Relaxed structures: Fm-3m Cs2TeCl6(100) on Fm-3m NaF(100)

1 cell of Cs2TeCl6(100) on 5 of NaF(100), with [01-1] along [01-3]; the film is strained by −2.1% and −2.1% in the plane and +1.9% along its normal. The learned potential PET-MAD placed the film on the substrate, for up to three pairs of terminations. DFT then relaxed up to 6 Å on each side of the interface, with the rest of the substrate held and the rest of the film rigid, and the same atoms of each slab alone.

The interface (24 Cl, 8 Cs, 40 F, 40 Na and 4 Te atoms), relaxed in r2SCAN+rVV10:
116
Lattice="3.2144 6.4288 0 -6.4288 3.2144 0 0 0 53.76" pbc="T T F"
Na -1.607 1.605 6.929
F -6.427 3.213 6.893
F -3.212 3.213 6.893
F 0.002 3.213 6.893
Na -4.821 4.819 6.929
Na -1.607 4.819 6.929
Na 1.608 4.819 6.929
F -3.212 6.427 6.893
F 0.002 6.427 6.893
Na -1.607 8.033 6.929
F -1.6 1.611 9.209
Na -6.423 3.217 9.204
Na -3.209 3.217 9.204
Na 0.006 3.217 9.204
F -4.814 4.825 9.209
F -1.6 4.825 9.209
F 1.615 4.825 9.209
Na -3.209 6.432 9.204
Na 0.006 6.432 9.204
F -1.6 8.04 9.209
F 0 0 11.498
Na -1.607 1.607 11.498
F -3.214 3.214 11.498
F 0 3.214 11.498
Na -4.822 4.822 11.498
Na -1.607 4.822 11.498
Na 1.607 4.822 11.498
F -3.214 6.429 11.498
F 0 6.429 11.498
Na -1.607 8.036 11.498
Na 0 0 13.771
F -1.607 1.607 13.771
Na -3.214 3.214 13.771
Na 0 3.214 13.771
F -4.822 4.822 13.771
F -1.607 4.822 13.771
F 1.607 4.822 13.771
Na -3.214 6.429 13.771
Na 0 6.429 13.771
F -1.607 8.036 13.771
F 0 0 16.044
Na -1.607 1.607 16.044
F -3.214 3.214 16.044
F 0 3.214 16.044
Na -4.822 4.822 16.044
Na -1.607 4.822 16.044
Na 1.607 4.822 16.044
F -3.214 6.429 16.044
F 0 6.429 16.044
Na -1.607 8.036 16.044
F -1.605 1.609 18.328
Na -3.214 3.217 18.331
Na 0.002 3.22 18.336
F -4.823 4.823 18.326
F -1.608 4.822 18.332
F 1.607 4.824 18.34
Na -3.213 6.434 18.332
Na -0.001 6.429 18.335
Na 3.213 6.427 18.337
F -1.605 8.04 18.332
Na -1.608 1.612 20.606
F -3.213 3.218 20.619
F 0.008 3.224 20.63
Na -4.82 4.823 20.601
Na -1.608 4.813 20.627
F -3.207 6.442 20.609
F -0.005 6.422 20.619
F 3.208 6.426 20.633
Na -1.602 8.051 20.628
Na 1.608 4.825 20.655
F -1.644 1.591 22.842
F -4.78 4.853 22.835
Na 0.03 0.063 22.945
Na -3.216 3.218 22.948
Na -0.028 3.16 22.937
F -1.578 4.823 22.928
Na -3.188 6.41 22.857
Na -0.017 6.453 22.88
F -1.635 8.04 22.931
F 1.611 4.821 23.052
Cl 0.072 1.506 25.664
Cs 1.701 4.711 26.034
Te 0.08 1.498 28.295
Cl -0.722 3.911 28.357
Cl -3.933 5.517 28.361
Cl 0.881 7.118 28.361
Cl -2.324 8.726 28.358
Cl 0.081 1.499 30.82
Cs -3.133 3.105 30.945
Cs 1.691 4.713 30.987
Cl -1.525 6.32 31.053
Cl -0.704 3.916 33.608
Cl -3.928 5.498 33.61
Te -1.525 6.319 33.609
Cl 0.878 7.139 33.609
Cl -2.342 8.724 33.61
Cl -1.524 6.319 36.169
Cl 0.083 1.498 36.338
Cs -3.13 3.105 36.253
Cs 1.691 4.712 36.252
Te 0.082 1.498 38.897
Cl -0.735 3.902 38.898
Cl -3.943 5.532 38.897
Cl 0.893 7.105 38.898
Cl -2.311 8.737 38.896
Cl 0.082 1.492 41.462
Cs -3.133 3.104 41.517
Cs 1.688 4.711 41.574
Cl -1.529 6.317 41.708
Cl -0.732 3.894 44.185
Cl -3.94 5.494 44.184
Cl 0.882 7.133 44.181
Cl -2.323 8.732 44.187
Te -1.526 6.316 44.257
Cs -3.136 3.104 46.538
Cl -1.52 6.312 46.859

The strained slab of Fm-3m Cs2TeCl6(100) alone (24 Cl, 8 Cs and 4 Te atoms), relaxed in r2SCAN+rVV10:
36
Lattice="3.2144 6.4288 0 -6.4288 3.2144 0 0 0 34.56" pbc="T T F"
Cl 0.084 1.495 6.686
Cs 1.696 4.706 7.024
Te 0.084 1.494 9.291
Cl -0.712 3.914 9.353
Cl -3.931 5.523 9.355
Cl 0.886 7.108 9.353
Cl -2.333 8.718 9.355
Cl 0.084 1.496 11.834
Cs -3.129 3.105 11.954
Cs 1.69 4.711 12.008
Cl -1.523 6.32 12.076
Cl -0.702 3.917 14.633
Cl -3.927 5.5 14.635
Te -1.523 6.321 14.634
Cl 0.88 7.141 14.634
Cl -2.341 8.726 14.635
Cl -1.522 6.321 17.194
Cs -3.128 3.107 17.278
Cs 1.693 4.714 17.277
Cl 0.084 1.499 17.363
Te 0.084 1.499 19.922
Cl -0.734 3.904 19.923
Cl -3.941 5.534 19.922
Cl 0.895 7.107 19.922
Cl -2.309 8.739 19.921
Cl 0.083 1.494 22.487
Cs -3.132 3.106 22.542
Cs 1.69 4.713 22.599
Cl -1.528 6.319 22.733
Cl -0.73 3.896 25.21
Cl -3.938 5.495 25.209
Cl 0.883 7.135 25.206
Cl -2.322 8.734 25.212
Te -1.525 6.318 25.282
Cs -3.134 3.106 27.563
Cl -1.518 6.314 27.884
